Relaxed structures from a DFT study of the CsCl-type NiAl(110) / one sheet of 2H-MoS2 / CsCl-type NiAl(110) junction

They can include metastable forms and reference structures, such as a clean host or a free molecule. Learned potentials proposed many of the starting structures, and made any amorphous part.

The stack (Al90Mo12Ni90S24), relaxed in r2SCAN+rVV10 under constraints:
216
Lattice="8.4844 0 0 2.6282 12.2943 0 0 0 38" pbc="T T F"
Al 1.414 0 6.5
Al 4.242 0 6.5
Al 7.07 0 6.5
Ni 2.795 2.049 6.5
Ni 5.623 2.049 6.5
Ni 8.451 2.049 6.5
Al 1.347 4.098 6.5
Al 4.176 4.098 6.5
Al 7.004 4.098 6.5
Ni 2.728 6.147 6.5
Ni 5.556 6.147 6.5
Ni 8.384 6.147 6.5
Al 4.109 8.196 6.5
Al 6.937 8.196 6.5
Al 9.765 8.196 6.5
Ni 2.662 10.245 6.5
Ni 5.49 10.245 6.5
Ni 8.318 10.245 6.5
Ni 0 0 8.526
Ni 2.828 0 8.526
Ni 5.656 0 8.526
Al 1.381 2.049 8.526
Al 4.209 2.049 8.526
Al 7.037 2.049 8.526
Ni 2.761 4.098 8.526
Ni 5.59 4.098 8.526
Ni 8.418 4.098 8.526
Al 1.314 6.147 8.526
Al 4.142 6.147 8.526
Al 6.97 6.147 8.526
Ni 2.695 8.196 8.526
Ni 5.523 8.196 8.526
Ni 8.351 8.196 8.526
Al 4.076 10.245 8.526
Al 6.904 10.245 8.526
Al 9.732 10.245 8.526
Ni 5.627 2.058 10.538
Al 4.166 4.092 10.544
Al 7.02 4.1 10.529
Ni 2.715 6.14 10.537
Ni 5.551 6.145 10.531
Ni 8.406 6.157 10.528
Al 4.094 8.194 10.546
Al 6.941 8.199 10.546
Ni 5.475 10.226 10.548
Al 4.032 12.29 10.549
Al 6.867 12.291 10.53
Al 7.079 0.004 10.551
Ni 2.781 2.036 10.558
Ni 8.464 2.055 10.562
Al 1.352 4.093 10.553
Al 9.77 8.203 10.557
Ni 2.656 10.247 10.559
Ni 8.333 10.251 10.562
Ni 5.641 0.012 12.528
Ni 5.623 4.09 12.511
Al 4.138 6.148 12.531
Al 6.972 6.15 12.508
Al 6.919 10.242 12.548
Ni 5.452 12.274 12.528
Ni 0.004 0 12.602
Al 1.394 2.043 12.632
Al 4.19 2.049 12.559
Al 7.071 2.044 12.573
Ni 2.747 4.096 12.595
Ni 8.428 4.095 12.562
Al 1.336 6.146 12.598
Ni 2.689 8.194 12.59
Ni 5.493 8.207 12.553
Ni 8.37 8.199 12.58
Al 9.713 10.245 12.626
Al 4.032 10.251 12.606
Ni 5.636 2.024 14.44
Ni 8.315 6.132 14.448
Ni 5.566 6.177 14.433
Ni 5.524 10.264 14.446
Al 4.235 0.029 14.528
Al 4.246 4.103 14.488
Al 6.913 8.172 14.527
Al 9.631 12.292 14.53
Al 1.313 4.126 14.597
Al 6.985 4.068 14.568
Ni 2.86 6.108 14.586
Al 9.772 8.155 14.616
Al 4.111 8.26 14.607
Al 4.105 12.287 14.578
Ni 8.486 1.951 14.685
Ni 2.857 2.168 14.682
Ni 8.205 10.199 14.664
Ni 2.546 10.337 14.692
S 3.736 5.734 16.843
S 5.526 0.616 16.924
S 8.566 1.659 16.887
S 3.135 2.567 16.889
S 6.218 3.728 16.948
S 7.58 9.887 16.89
S 10.644 10.766 16.896
S 5.077 11.82 16.943
S 9.275 4.692 16.973
S 6.873 6.763 16.969
S 9.877 7.784 17.03
S 4.477 8.747 17.013
Mo 7.371 0.247 18.476
Mo 1.874 1.25 18.499
Mo 4.99 2.348 18.504
Mo 8.018 3.375 18.513
Mo 2.595 4.33 18.495
Mo 5.583 5.408 18.524
Mo 3.189 7.397 18.548
Mo 6.305 8.493 18.543
Mo 9.331 9.522 18.538
Mo 6.893 11.555 18.526
Mo 8.688 6.395 18.574
Mo 3.907 10.478 18.554
S 8.564 1.636 20.019
S 3.164 2.598 20.034
S 5.555 0.617 20.079
S 3.765 5.674 20.103
S 6.843 6.765 20.127
S 7.53 9.874 20.102
S 10.587 10.839 20.079
S 6.267 3.739 20.161
S 9.333 4.617 20.155
S 9.885 7.805 20.162
S 4.451 8.713 20.158
S 5.046 11.882 20.204
Al 8.478 1.996 22.433
Al 2.819 2.102 22.441
Ni 6.909 4.043 22.388
Ni 1.251 4.178 22.359
Ni 9.818 8.089 22.364
Ni 4.189 8.306 22.365
Al 5.623 2.012 22.52
Al 2.812 6.129 22.469
Al 8.34 6.133 22.52
Al 5.569 6.166 22.519
Al 8.321 10.203 22.482
Al 2.65 10.261 22.453
Ni 4.201 12.242 22.454
Ni 4.277 0.018 22.614
Ni 4.231 4.103 22.604
Ni 6.973 8.157 22.605
Al 5.584 10.237 22.561
Ni 9.654 12.265 22.604
Al 2.739 4.092 24.443
Al 8.42 4.086 24.424
Ni 1.341 6.135 24.447
Al 2.73 8.178 24.416
Al 2.674 12.28 24.45
Ni 1.397 2.035 24.457
Ni 4.201 2.048 24.494
Ni 7.078 2.039 24.47
Al 5.626 4.083 24.502
Ni 4.159 6.114 24.52
Ni 6.975 6.146 24.519
Al 5.525 8.184 24.488
Al 8.406 8.179 24.476
Ni 4.084 10.231 24.454
Ni 6.959 10.225 24.539
Ni 9.764 10.23 24.487
Al 5.474 12.283 24.515
Al 8.308 12.285 24.541
Al 2.802 2.034 26.502
Al 5.649 2.039 26.502
Al 8.478 2.043 26.491
Ni 1.363 4.088 26.491
Ni 4.182 4.067 26.501
Ni 7.041 4.091 26.487
Al 2.74 6.13 26.499
Al 5.574 6.131 26.518
Al 8.415 6.138 26.497
Ni 4.117 8.17 26.49
Ni 6.963 8.193 26.51
Ni 9.8 8.189 26.485
Al 2.688 10.228 26.496
Al 5.502 10.226 26.505
Al 8.356 10.234 26.52
Ni 4.051 12.275 26.511
Ni 6.886 12.279 26.517
Ni 9.742 12.292 26.52
Ni 1.403 2.036 28.523
Ni 4.231 2.036 28.523
Ni 7.059 2.036 28.523
Al 2.783 4.085 28.523
Al 5.612 4.085 28.523
Al 8.44 4.085 28.523
Ni 1.336 6.134 28.523
Ni 4.164 6.134 28.523
Ni 6.992 6.134 28.523
Al 2.717 8.183 28.523
Al 5.545 8.183 28.523
Al 8.373 8.183 28.523
Ni 4.098 10.232 28.523
Ni 6.926 10.232 28.523
Ni 9.754 10.232 28.523
Al 2.65 12.282 28.523
Al 5.478 12.282 28.523
Al 8.306 12.282 28.523
Al 2.817 2.036 30.548
Al 5.645 2.036 30.548
Al 8.473 2.036 30.548
Ni 1.369 4.085 30.548
Ni 4.197 4.085 30.548
Ni 7.026 4.085 30.548
Al 2.75 6.134 30.548
Al 5.578 6.134 30.548
Al 8.406 6.134 30.548
Ni 4.131 8.183 30.548
Ni 6.959 8.183 30.548
Ni 9.787 8.183 30.548
Al 2.683 10.232 30.548
Al 5.512 10.232 30.548
Al 8.34 10.232 30.548
Ni 4.064 12.282 30.548
Ni 6.892 12.282 30.548
Ni 9.72 12.282 30.548

The stack (Al90Mo12Ni90S24), relaxed in r2SCAN+rVV10 under constraints:
216
Lattice="8.4844 0 0 2.6282 12.2943 0 0 0 38" pbc="T T F"
Al 1.414 0 6.5
Al 4.242 0 6.5
Al 7.07 0 6.5
Ni 2.795 2.049 6.5
Ni 5.623 2.049 6.5
Ni 8.451 2.049 6.5
Al 1.347 4.098 6.5
Al 4.176 4.098 6.5
Al 7.004 4.098 6.5
Ni 2.728 6.147 6.5
Ni 5.556 6.147 6.5
Ni 8.384 6.147 6.5
Al 4.109 8.196 6.5
Al 6.937 8.196 6.5
Al 9.765 8.196 6.5
Ni 2.662 10.245 6.5
Ni 5.49 10.245 6.5
Ni 8.318 10.245 6.5
Ni 0 0 8.526
Ni 2.828 0 8.526
Ni 5.656 0 8.526
Al 1.381 2.049 8.526
Al 4.209 2.049 8.526
Al 7.037 2.049 8.526
Ni 2.761 4.098 8.526
Ni 5.59 4.098 8.526
Ni 8.418 4.098 8.526
Al 1.314 6.147 8.526
Al 4.142 6.147 8.526
Al 6.97 6.147 8.526
Ni 2.695 8.196 8.526
Ni 5.523 8.196 8.526
Ni 8.351 8.196 8.526
Al 4.076 10.245 8.526
Al 6.904 10.245 8.526
Al 9.732 10.245 8.526
Al 7.088 0.005 10.532
Ni 2.779 2.044 10.54
Ni 5.62 2.053 10.531
Ni 8.473 2.064 10.531
Al 4.159 4.097 10.545
Al 7.01 4.104 10.547
Ni 5.54 6.132 10.543
Al 4.099 8.195 10.548
Al 6.934 8.197 10.529
Ni 8.323 10.259 10.535
Al 6.86 12.292 10.546
Al 1.351 4.107 10.561
Ni 2.721 6.152 10.552
Ni 8.401 6.158 10.557
Al 9.774 8.204 10.55
Ni 5.476 10.233 10.556
Ni 2.674 10.252 10.562
Al 4.046 12.292 10.557
Ni 5.694 -0.001 12.515
Al 4.206 2.053 12.529
Al 7.04 2.057 12.511
Al 6.987 6.148 12.537
Ni 5.517 8.182 12.527
Ni 8.337 8.211 12.529
Ni 0.007 0.002 12.573
Ni 2.813 0.009 12.602
Al 1.4 2.052 12.612
Ni 2.754 4.095 12.592
Ni 5.559 4.112 12.553
Ni 8.438 4.104 12.592
Al 9.782 6.15 12.619
Al 4.096 6.158 12.596
Ni 2.699 8.205 12.597
Al 4.089 10.247 12.629
Al 9.764 10.244 12.575
Al 6.885 10.25 12.554
Ni 5.634 2.079 14.436
Ni 5.59 6.168 14.428
Ni 8.321 10.209 14.445
Al 4.318 0.001 14.484
Ni 8.365 2.041 14.468
Al 6.973 4.086 14.526
Al 6.924 8.22 14.521
Al 9.702 8.198 14.528
Al 1.379 0.043 14.604
Ni 2.948 2.013 14.603
Al 1.363 4.058 14.628
Al 4.176 4.174 14.595
Ni 8.278 6.093 14.647
Al 4.172 8.193 14.576
Al 9.678 12.252 14.58
Ni 2.615 6.25 14.678
Ni 2.706 10.156 14.687
Ni 5.548 10.375 14.67
S 3.815 1.683 16.802
S 7.689 5.783 16.85
S 6.965 2.686 16.856
S 2.215 6.726 16.892
S 5.185 7.784 16.921
S 8.265 8.833 16.875
S 2.805 9.892 16.889
S 5.83 10.816 16.871
S 0.87 0.621 16.987
S 4.552 4.696 16.979
S 8.974 11.923 16.962
S 1.515 3.74 17.054
Mo 2.706 0.327 18.485
Mo 5.636 1.364 18.46
Mo 8.75 2.343 18.53
Mo 6.394 4.418 18.478
Mo 3.982 6.429 18.506
Mo 7.063 7.425 18.484
Mo 10.087 8.53 18.482
Mo 4.564 9.524 18.504
Mo 7.664 10.519 18.455
Mo 3.349 3.303 18.563
Mo 9.373 5.476 18.554
Mo 10.793 11.547 18.556
S 5.254 7.787 20.021
S 5.866 10.872 20.003
S 8.905 11.911 20.015
S 3.958 1.582 20.147
S 6.894 2.659 20.053
S 1.495 3.727 20.137
S 4.554 4.747 20.125
S 7.556 5.719 20.143
S 2.202 6.826 20.062
S 8.224 8.832 20.091
S 0.952 0.687 20.155
S 2.818 9.832 20.183
Ni 4.276 1.235 22.338
Ni 4.373 5.124 22.335
Ni 7.22 5.361 22.341
Ni 1.469 1.075 22.366
Al 5.832 3.183 22.45
Al 2.85 7.243 22.444
Al 5.654 7.327 22.409
Al 5.641 11.344 22.41
Al 8.458 11.45 22.409
Al 2.864 3.195 22.481
Al 8.587 3.211 22.496
Al 8.582 7.318 22.523
Ni 4.134 9.346 22.536
Ni 7.172 9.317 22.493
Al 2.759 11.394 22.511
Ni 7.238 1.171 22.577
Ni 1.485 5.224 22.584
Ni 9.911 9.376 22.573
Al 2.948 1.146 24.403
Al 5.753 1.151 24.423
Ni 4.35 3.193 24.416
Al 2.936 5.238 24.442
Al 5.74 5.239 24.388
Ni 4.284 7.294 24.45
Ni 7.086 7.291 24.42
Al 5.661 9.344 24.419
Ni 4.226 11.395 24.436
Ni 7.035 11.392 24.432
Al 8.638 1.146 24.475
Ni 1.508 3.209 24.492
Ni 7.174 3.176 24.495
Al 8.537 5.248 24.466
Ni 9.971 7.29 24.497
Al 2.83 9.348 24.511
Al 8.485 9.343 24.493
Ni 9.835 11.401 24.475
Ni 4.372 1.149 26.463
Ni 7.193 1.131 26.478
Ni 1.564 1.157 26.463
Al 2.941 3.202 26.47
Al 5.749 3.194 26.471
Al 8.585 3.196 26.491
Ni 7.124 5.236 26.461
Ni 1.491 5.256 26.484
Ni 4.323 5.251 26.46
Al 2.88 7.297 26.488
Al 5.694 7.29 26.464
Al 8.511 7.289 26.473
Ni 7.057 9.336 26.484
Ni 9.896 9.342 26.49
Ni 4.264 9.355 26.491
Al 2.802 11.397 26.475
Al 5.628 11.399 26.462
Al 8.437 11.39 26.477
Al 2.964 1.15 28.495
Al 5.792 1.15 28.495
Al 8.62 1.15 28.495
Ni 1.517 3.199 28.495
Ni 4.345 3.199 28.495
Ni 7.173 3.199 28.495
Al 2.897 5.248 28.495
Al 5.725 5.248 28.495
Al 8.554 5.248 28.495
Ni 4.278 7.297 28.495
Ni 7.106 7.297 28.495
Ni 9.934 7.297 28.495
Al 2.831 9.346 28.495
Al 5.659 9.346 28.495
Al 8.487 9.346 28.495
Ni 4.211 11.395 28.495
Ni 7.04 11.395 28.495
Ni 9.868 11.395 28.495
Ni 1.55 1.15 30.52
Ni 4.378 1.15 30.52
Ni 7.206 1.15 30.52
Al 2.931 3.199 30.52
Al 5.759 3.199 30.52
Al 8.587 3.199 30.52
Ni 1.483 5.248 30.52
Ni 4.311 5.248 30.52
Ni 7.14 5.248 30.52
Al 2.864 7.297 30.52
Al 5.692 7.297 30.52
Al 8.52 7.297 30.52
Ni 4.245 9.346 30.52
Ni 7.073 9.346 30.52
Ni 9.901 9.346 30.52
Al 2.797 11.395 30.52
Al 5.626 11.395 30.52
Al 8.454 11.395 30.52

The stack (Al90Mo12Ni90S24), relaxed in r2SCAN+rVV10 under constraints:
216
Lattice="8.4844 0 0 2.6282 12.2943 0 0 0 38" pbc="T T F"
Al 1.414 0 6.5
Al 4.242 0 6.5
Al 7.07 0 6.5
Ni 2.795 2.049 6.5
Ni 5.623 2.049 6.5
Ni 8.451 2.049 6.5
Al 1.347 4.098 6.5
Al 4.176 4.098 6.5
Al 7.004 4.098 6.5
Ni 2.728 6.147 6.5
Ni 5.556 6.147 6.5
Ni 8.384 6.147 6.5
Al 4.109 8.196 6.5
Al 6.937 8.196 6.5
Al 9.765 8.196 6.5
Ni 2.662 10.245 6.5
Ni 5.49 10.245 6.5
Ni 8.318 10.245 6.5
Ni 0 0 8.526
Ni 2.828 0 8.526
Ni 5.656 0 8.526
Al 1.381 2.049 8.526
Al 4.209 2.049 8.526
Al 7.037 2.049 8.526
Ni 2.761 4.098 8.526
Ni 5.59 4.098 8.526
Ni 8.418 4.098 8.526
Al 1.314 6.147 8.526
Al 4.142 6.147 8.526
Al 6.97 6.147 8.526
Ni 2.695 8.196 8.526
Ni 5.523 8.196 8.526
Ni 8.351 8.196 8.526
Al 4.076 10.245 8.526
Al 6.904 10.245 8.526
Al 9.732 10.245 8.526
Al 1.43 0.002 10.528
Ni 5.611 2.043 10.538
Ni 8.445 2.047 10.532
Ni 2.816 2.059 10.528
Al 1.351 4.101 10.546
Al 6.989 4.096 10.547
Ni 8.369 6.129 10.548
Al 6.927 8.192 10.549
Al 9.761 8.193 10.53
Ni 2.665 10.254 10.538
Al 9.688 12.288 10.544
Al 4.181 4.105 10.557
Ni 5.55 6.15 10.557
Ni 2.743 6.152 10.561
Al 4.117 8.2 10.552
Ni 8.304 10.232 10.558
Ni 5.503 10.251 10.563
Al 6.876 12.29 10.552
Al 1.383 2.052 12.508
Al 7.033 2.051 12.535
Al 1.328 6.145 12.546
Ni 2.676 8.208 12.53
Ni 8.345 8.176 12.528
Ni 2.661 12.287 12.509
Al 4.234 2.048 12.598
Ni 2.781 4.101 12.578
Ni 5.584 4.097 12.592
Ni 8.389 4.11 12.556
Al 4.122 6.148 12.623
Al 6.925 6.154 12.605
Ni 5.528 8.197 12.601
Al 4.108 10.241 12.572
Al 6.916 10.24 12.632
Al 9.712 10.246 12.562
Ni 5.467 12.292 12.561
Ni 8.272 12.293 12.594
Ni 2.731 2.031 14.443
Ni 8.466 2.081 14.436
Ni 8.418 6.165 14.443
Ni 2.677 10.218 14.446
Al 7.144 0.004 14.488
Al 1.327 4.074 14.529
Al 4.043 8.195 14.527
Al 9.754 8.229 14.53
Al 4.208 0.029 14.595
Ni 5.762 2.009 14.599
Al 4.18 4.059 14.615
Al 7.005 4.164 14.608
Al 6.998 8.191 14.58
Al 4.023 12.266 14.565
Ni 2.61 6.108 14.658
Ni 5.437 6.239 14.687
Ni 5.518 10.153 14.684
Ni 8.373 10.37 14.685
S 6.587 1.658 16.847
S 1.955 5.807 16.885
S 5.022 6.686 16.891
S 7.938 7.745 16.947
S 2.533 8.836 16.919
S 5.575 9.875 16.885
S 8.624 10.782 16.892
S 3.215 11.943 16.945
S 3.645 0.614 16.967
S 1.239 2.688 16.969
S 4.252 3.705 17.03
S 7.335 4.666 17.016
Mo 5.449 0.253 18.494
Mo 8.434 1.33 18.522
Mo 9.16 4.418 18.545
Mo 3.706 5.445 18.533
Mo 9.76 7.478 18.522
Mo 4.377 8.465 18.472
Mo 7.361 9.467 18.502
Mo 10.478 10.561 18.507
Mo 5.018 11.591 18.51
Mo 3.057 2.316 18.57
Mo 6.044 3.318 18.551
Mo 6.769 6.399 18.553
S 5.564 9.854 20.019
S 8.648 10.817 20.037
S 6.619 1.593 20.108
S 1.212 2.683 20.123
S 1.908 5.799 20.097
S 4.964 6.762 20.071
S 2.565 8.831 20.079
S 3.7 0.542 20.151
S 4.249 3.729 20.162
S 7.304 4.638 20.161
S 7.914 7.802 20.205
S 3.266 11.957 20.156
Ni 4.068 0.124 22.354
Ni 4.153 4.029 22.364
Ni 7.008 4.246 22.368
Al 5.436 10.236 22.433
Al 8.259 10.341 22.442
Ni 3.871 12.275 22.383
Al 2.665 2.079 22.516
Al 5.625 2.074 22.473
Al 8.384 2.108 22.522
Al 2.648 6.148 22.479
Al 5.461 6.207 22.451
Ni 7.002 8.192 22.474
Al 2.573 10.254 22.523
Ni 7.043 0.052 22.6
Ni 1.298 4.106 22.611
Al 8.392 6.186 22.559
Ni 3.974 8.215 22.598
Ni 9.71 8.257 22.617
Al 2.748 0.032 24.422
Al 5.552 0.038 24.443
Ni 4.151 2.08 24.446
Al 5.541 4.124 24.417
Al 8.438 0.029 24.499
Ni 1.305 2.093 24.521
Ni 6.972 2.061 24.521
Al 2.735 4.125 24.475
Al 8.337 4.13 24.492
Ni 4.09 6.176 24.486
Ni 6.894 6.176 24.454
Ni 9.771 6.172 24.536
Al 2.635 8.231 24.541
Al 5.481 8.227 24.451
Al 8.284 8.229 24.52
Ni 4.032 10.28 24.468
Ni 6.836 10.275 24.46
Ni 9.64 10.288 24.497
Ni 1.368 0.038 26.486
Ni 4.175 0.034 26.489
Ni 6.994 0.013 26.501
Al 2.742 2.085 26.498
Al 5.551 2.077 26.499
Al 8.386 2.078 26.519
Ni 1.291 4.14 26.511
Ni 4.127 4.136 26.487
Ni 6.928 4.117 26.49
Al 2.683 6.181 26.52
Al 5.499 6.174 26.496
Al 8.313 6.173 26.505
Ni 4.068 8.238 26.521
Ni 6.862 8.221 26.513
Ni 9.698 8.226 26.518
Al 2.604 10.28 26.503
Al 5.432 10.284 26.492
Al 8.241 10.275 26.504
Al 2.767 0.032 28.523
Al 5.595 0.032 28.523
Al 8.423 0.032 28.523
Ni 1.319 2.081 28.523
Ni 4.147 2.081 28.523
Ni 6.975 2.081 28.523
Al 2.7 4.13 28.523
Al 5.528 4.13 28.523
Al 8.356 4.13 28.523
Ni 4.081 6.179 28.523
Ni 6.909 6.179 28.523
Ni 9.737 6.179 28.523
Al 2.633 8.228 28.523
Al 5.461 8.228 28.523
Al 8.29 8.228 28.523
Ni 4.014 10.277 28.523
Ni 6.842 10.277 28.523
Ni 9.67 10.277 28.523
Ni 1.353 0.032 30.549
Ni 4.181 0.032 30.549
Ni 7.009 0.032 30.549
Al 2.733 2.081 30.549
Al 5.561 2.081 30.549
Al 8.39 2.081 30.549
Ni 1.286 4.13 30.549
Ni 4.114 4.13 30.549
Ni 6.942 4.13 30.549
Al 2.667 6.179 30.549
Al 5.495 6.179 30.549
Al 8.323 6.179 30.549
Ni 4.047 8.228 30.549
Ni 6.876 8.228 30.549
Ni 9.704 8.228 30.549
Al 2.6 10.277 30.549
Al 5.428 10.277 30.549
Al 8.256 10.277 30.549

The stack (Al89Mo12Ni89S24), relaxed in r2SCAN+rVV10 under constraints:
214
Lattice="8.4844 0 0 2.6282 12.2943 0 0 0 38" pbc="T T F"
Al 1.414 0 6.5
Al 4.242 0 6.5
Al 7.07 0 6.5
Ni 2.795 2.049 6.5
Ni 5.623 2.049 6.5
Ni 8.451 2.049 6.5
Al 1.347 4.098 6.5
Al 4.176 4.098 6.5
Al 7.004 4.098 6.5
Ni 2.728 6.147 6.5
Ni 5.556 6.147 6.5
Ni 8.384 6.147 6.5
Al 4.109 8.196 6.5
Al 6.937 8.196 6.5
Al 9.765 8.196 6.5
Ni 2.662 10.245 6.5
Ni 5.49 10.245 6.5
Ni 8.318 10.245 6.5
Ni 0 0 8.526
Ni 2.828 0 8.526
Ni 5.656 0 8.526
Al 1.381 2.049 8.526
Al 4.209 2.049 8.526
Al 7.037 2.049 8.526
Ni 2.761 4.098 8.526
Ni 5.59 4.098 8.526
Ni 8.418 4.098 8.526
Al 1.314 6.147 8.526
Al 4.142 6.147 8.526
Al 6.97 6.147 8.526
Ni 2.695 8.196 8.526
Ni 5.523 8.196 8.526
Ni 8.351 8.196 8.526
Al 4.076 10.245 8.526
Al 6.904 10.245 8.526
Al 9.732 10.245 8.526
Al 1.403 -0.001 10.547
Al 4.24 -0.001 10.533
Ni 5.625 2.061 10.539
Al 4.167 4.094 10.542
Al 7.021 4.101 10.531
Ni 2.715 6.138 10.54
Ni 5.553 6.154 10.527
Ni 8.405 6.157 10.528
Al 4.094 8.196 10.549
Al 6.943 8.201 10.546
Ni 2.654 10.248 10.549
Ni 5.474 10.23 10.546
Al 7.075 0.006 10.554
Ni 2.788 2.035 10.556
Ni 8.459 2.055 10.565
Al 1.35 4.093 10.557
Al 9.769 8.202 10.56
Ni 8.333 10.252 10.557
Ni 5.636 0.01 12.545
Ni 5.622 4.097 12.506
Al 4.14 6.154 12.53
Al 6.975 6.15 12.511
Al 6.915 10.242 12.539
Ni 5.448 12.279 12.531
Ni 0.005 0.01 12.595
Al 7.05 2.045 12.581
Al 1.396 2.05 12.618
Al 4.203 2.05 12.573
Ni 2.761 4.102 12.59
Ni 8.419 4.086 12.579
Al 1.341 6.146 12.597
Ni 2.686 8.197 12.597
Ni 5.503 8.209 12.562
Ni 8.368 8.2 12.584
Al 9.711 10.247 12.617
Al 4.031 10.256 12.593
Ni 8.33 6.119 14.443
Ni 5.567 6.174 14.432
Ni 5.516 10.255 14.433
Al 4.21 0.019 14.529
Ni 5.641 1.972 14.521
Al 4.256 4.104 14.484
Al 6.923 8.164 14.547
Al 9.654 12.284 14.525
Al 1.467 0.011 14.576
Al 1.324 4.146 14.587
Al 6.966 4.068 14.588
Ni 2.879 6.125 14.608
Al 9.769 8.163 14.624
Al 4.111 8.269 14.598
Ni 8.186 10.215 14.646
Ni 8.475 2.003 14.655
Ni 2.843 2.2 14.652
Ni 2.56 10.338 14.659
S 5.532 0.83 16.814
S 8.557 1.807 16.842
S 3.103 2.741 16.847
S 3.688 5.869 16.842
S 10.577 10.896 16.847
S 9.195 4.825 16.937
S 6.791 6.948 16.924
S 7.542 10.002 16.882
S 5.081 11.97 16.897
S 6.189 3.897 17.024
S 9.867 7.943 17.038
S 4.461 8.891 16.992
Mo 7.361 0.446 18.419
Mo 1.84 1.436 18.445
Mo 4.914 2.46 18.478
Mo 8.023 3.443 18.526
Mo 2.53 4.497 18.474
Mo 8.574 6.552 18.498
Mo 3.225 7.518 18.548
Mo 9.237 9.696 18.538
Mo 3.849 10.61 18.488
Mo 7.001 11.699 18.496
Mo 5.529 5.635 18.559
Mo 6.262 8.643 18.555
S 3.079 2.742 20.032
S 9.857 7.907 20.035
S 10.53 11.03 20.004
S 5.124 12.013 19.964
S 5.618 0.82 20.074
S 8.619 1.696 20.094
S 6.128 3.852 20.123
S 9.21 4.871 20.077
S 3.729 5.793 20.149
S 6.876 6.936 20.187
S 4.345 8.96 20.201
S 7.443 10.03 20.237
Ni 9.194 5.164 22.232
Ni 6.226 1.181 22.277
Ni 0.547 1.319 22.252
Al 2.114 3.254 22.336
Al 7.635 3.295 22.339
Ni 3.426 5.452 22.282
Ni 7.417 7.168 22.273
Al 1.798 7.399 22.321
Ni 3.541 9.318 22.306
Ni 6.169 9.512 22.292
Al 10.421 11.444 22.334
Al 4.74 11.558 22.308
Al 4.89 3.365 22.351
Al 5.006 7.294 22.415
Al 7.541 11.485 22.359
Ni 3.539 1.278 22.458
Al 7.613 5.355 24.129
Ni 3.386 7.373 24.214
Al 7.641 9.358 24.172
Al 10.412 9.39 24.203
Al 2.041 1.231 24.292
Al 7.721 1.213 24.29
Ni 3.477 3.284 24.337
Ni 6.28 3.262 24.327
Ni 9.088 3.287 24.278
Al 2.006 5.321 24.284
Al 4.859 5.329 24.28
Ni 8.983 7.332 24.304
Al 4.802 9.405 24.326
Ni 3.325 11.428 24.288
Ni 8.982 11.45 24.281
Ni 6.147 11.453 24.308
Al 4.912 1.221 24.35
Ni 6.252 7.393 24.443
Ni 0.661 1.222 26.32
Ni 3.475 1.196 26.329
Ni 6.329 1.218 26.314
Al 2.031 3.269 26.312
Al 4.87 3.267 26.337
Al 7.702 3.274 26.313
Ni 3.42 5.298 26.304
Ni 6.266 5.323 26.293
Ni 9.049 5.322 26.267
Al 1.971 7.355 26.283
Al 4.778 7.362 26.32
Ni 3.329 9.401 26.301
Ni 6.212 9.4 26.3
Ni 9.018 9.416 26.271
Al 4.729 11.449 26.315
Al 7.57 11.45 26.312
Al 10.397 11.458 26.306
Al 7.653 7.367 26.356
Al 2.075 1.216 28.332
Al 4.903 1.216 28.332
Al 7.731 1.216 28.332
Ni 3.455 3.265 28.332
Ni 6.284 3.265 28.332
Ni 9.112 3.265 28.332
Al 2.008 5.314 28.332
Al 4.836 5.314 28.332
Al 7.664 5.314 28.332
Ni 3.389 7.363 28.332
Ni 6.217 7.363 28.332
Ni 9.045 7.363 28.332
Al 4.77 9.412 28.332
Al 7.598 9.412 28.332
Al 10.426 9.412 28.332
Ni 3.322 11.461 28.332
Ni 6.15 11.461 28.332
Ni 8.978 11.461 28.332
Ni 0.661 1.216 30.357
Ni 3.489 1.216 30.357
Ni 6.317 1.216 30.357
Al 2.041 3.265 30.357
Al 4.87 3.265 30.357
Al 7.698 3.265 30.357
Ni 3.422 5.314 30.357
Ni 6.25 5.314 30.357
Ni 9.078 5.314 30.357
Al 1.975 7.363 30.357
Al 4.803 7.363 30.357
Al 7.631 7.363 30.357
Ni 3.356 9.412 30.357
Ni 6.184 9.412 30.357
Ni 9.012 9.412 30.357
Al 4.736 11.461 30.357
Al 7.564 11.461 30.357
Al 10.393 11.461 30.357
